Relaxed point defects in LiZr3Zn4 (Im-3m)

Each is one defect in a periodic cell, named by the atoms that it adds and removes. Nearby atoms may have rearranged, and its site needn't be the most stable one. Unless it was free, the lattice is the bulk crystal's, which may come from another functional.

One Li vacancy (Li5Zn24Zr18, net moment 6.2 μB), relaxed in r2SCAN:
47
Lattice="-6.5899 0 6.5899 3.295 -9.8849 3.295 13.1799 -19.7698 13.1799" pbc="T T T"
Zr 3.181 -6.617 3.312
Zr 0.301 -3.252 3.31
Zn -1.643 -4.785 4.845
Zn 1.589 -8.049 5.233
Zr 6.495 -9.887 6.542
Li 6.533 -13.265 6.599
Li -0.04 -6.505 6.63
Zr -3.423 -3.238 6.597
Zr -0.089 -9.887 6.692
Zr 3.219 -9.887 6.701
Zn 1.603 -11.754 8.079
Zn 1.603 -8.019 8.079
Zn 4.951 -14.948 8.45
Zn 5.068 -11.369 8.442
Zn -1.776 -8.525 8.519
Zr 6.891 -16.522 9.9
Li 9.828 -16.394 9.894
Zr 6.581 -13.185 9.94
Zr 3.255 -13.114 9.921
Zr 0.399 -9.887 9.917
Zn -1.775 -11.257 11.298
Zn -1.775 -8.517 11.298
Zn 4.947 -14.988 11.435
Zn 8.363 -18.29 11.737
Zn 1.642 -14.657 11.685
Zn 1.586 -11.771 11.747
Zr 13.066 -23.042 13.197
Li 6.679 -19.772 13.201
Zr 10.429 -19.772 13.203
Zr 3.167 -16.536 13.187
Zr 6.55 -16.545 13.215
Zr 3.597 -13.131 13.221
Zn 8.35 -21.235 14.686
Zn 8.35 -18.309 14.686
Zn 1.635 -14.69 14.671
Zn 11.541 -24.595 15.04
Zn 4.881 -17.888 15.042
Zn 4.937 -15.002 14.98
Zn 11.474 -21.61 15.118
Zr 6.484 -19.772 16.425
Zr 13.171 -26.358 16.53
Li 9.845 -23.154 16.515
Zn 4.859 -21.634 17.888
Zn 4.859 -17.909 17.888
Zn 8.109 -21.133 18.404
Zr 10.187 -26.412 19.81
Zn 8.225 -24.854 21.261

One Zr vacancy (Li6Zn24Zr17, net moment 3.6 μB), relaxed in r2SCAN:
47
Lattice="-6.5899 0 6.5899 3.295 -9.8849 3.295 13.1799 -19.7698 13.1799" pbc="T T T"
Li 3.303 -9.825 3.344
Zr 0 -3.38 3.295
Zn -1.628 -4.92 5.005
Zn 1.783 -8.038 5.139
Zn 4.79 -8.011 5.14
Li 6.598 -13.24 6.639
Zr 0.058 -9.865 6.622
Zr 3.295 -9.93 6.59
Zr 6.532 -9.865 6.558
Li -0.06 -6.59 6.587
Zr -3.295 -3.279 6.59
Zn 1.8 -8.011 8.04
Zn 1.654 -11.587 8.25
Zn 4.942 -11.532 8.237
Zn -1.635 -8.234 8.185
Zn -1.635 -4.946 8.185
Zn 8.085 -15.054 8.435
Zn 5.078 -15.027 8.434
Zr -3.314 -6.59 9.803
Zr 3.353 -13.2 9.917
Zr 6.59 -13.135 9.885
Zr 0 -9.811 9.885
Zn 8.102 -17.923 11.336
Zn 5.095 -15.054 11.335
Zn 8.102 -15.027 11.336
Zn -1.654 -11.587 11.52
Zn 1.647 -11.532 11.532
Zr 13.122 -23.085 13.148
Li 6.582 -19.71 13.131
Zr 9.885 -19.685 13.18
Zr 3.295 -16.475 13.18
Zr 3.295 -13.254 13.18
Zr 6.609 -16.475 13.261
Zn 8.244 -21.363 14.84
Zn 11.532 -21.417 14.827
Zn 4.93 -18.119 14.879
Zn 8.257 -18.145 14.89
Li 9.877 -23.125 16.426
Zr 13.18 -26.36 16.475
Zr 6.59 -19.785 16.475
Li 3.355 -16.475 16.478
Zn 4.936 -21.363 18.11
Zn 8.237 -21.417 18.122
Zn 4.923 -18.145 18.059
Zn 8.225 -24.715 18.174
Zr 9.885 -26.36 19.77
Zn 8.218 -24.69 21.354

One Zn vacancy (Li6Zn23Zr18, net moment 4.3 μB), relaxed in r2SCAN:
47
Lattice="-6.5899 0 6.5899 3.295 -9.8849 3.295 13.1799 -19.7698 13.1799" pbc="T T T"
Zn 1.715 -4.865 1.715
Zr -0.038 -3.279 3.348
Zr 3.352 -6.713 3.352
Zn 1.678 -4.98 4.919
Zn 4.983 -11.622 4.983
Zn 1.579 -8.207 4.966
Zr 3.35 -9.819 6.491
Li 6.59 -13.18 6.59
Li 0.001 -6.592 6.591
Zr -3.242 -3.279 6.552
Zn 8.197 -14.737 8.197
Zn 4.966 -11.495 8.207
Zn -1.624 -8.207 8.169
Zn 1.647 -8.237 8.237
Zn 1.668 -11.433 8.258
Zn -1.671 -4.98 8.268
Zr 9.828 -19.647 9.828
Zr 6.689 -16.54 9.829
Li 9.891 -16.422 9.891
Zr 3.295 -13.18 9.885
Zr 6.537 -13.196 9.922
Zr -0.099 -9.819 9.94
Zn 11.465 -21.495 11.465
Zn 11.532 -18.122 11.532
Zn 4.922 -14.927 11.512
Zn 8.214 -18.153 11.601
Zn 1.617 -11.495 11.556
Zr 3.333 -13.196 13.127
Zr 13.18 -23.065 13.18
Li 6.589 -19.768 13.179
Zr 9.932 -19.782 13.17
Li 13.173 -19.823 13.173
Zr 6.584 -16.449 13.174
Zr 3.239 -16.54 13.279
Zn 11.518 -24.675 14.845
Zn 11.515 -21.455 14.842
Zn 8.231 -21.365 14.821
Zn 5.011 -18.153 14.804
Zn 8.237 -18.122 14.827
Zr 13.19 -26.347 16.428
Li 9.885 -23.065 16.475
Zr 6.58 -19.782 16.522
Zr 9.891 -19.795 16.481
Zn 11.539 -24.765 18.129
Zn 8.255 -24.675 18.108
Zn 8.252 -21.455 18.105
Zr 9.838 -26.347 19.78
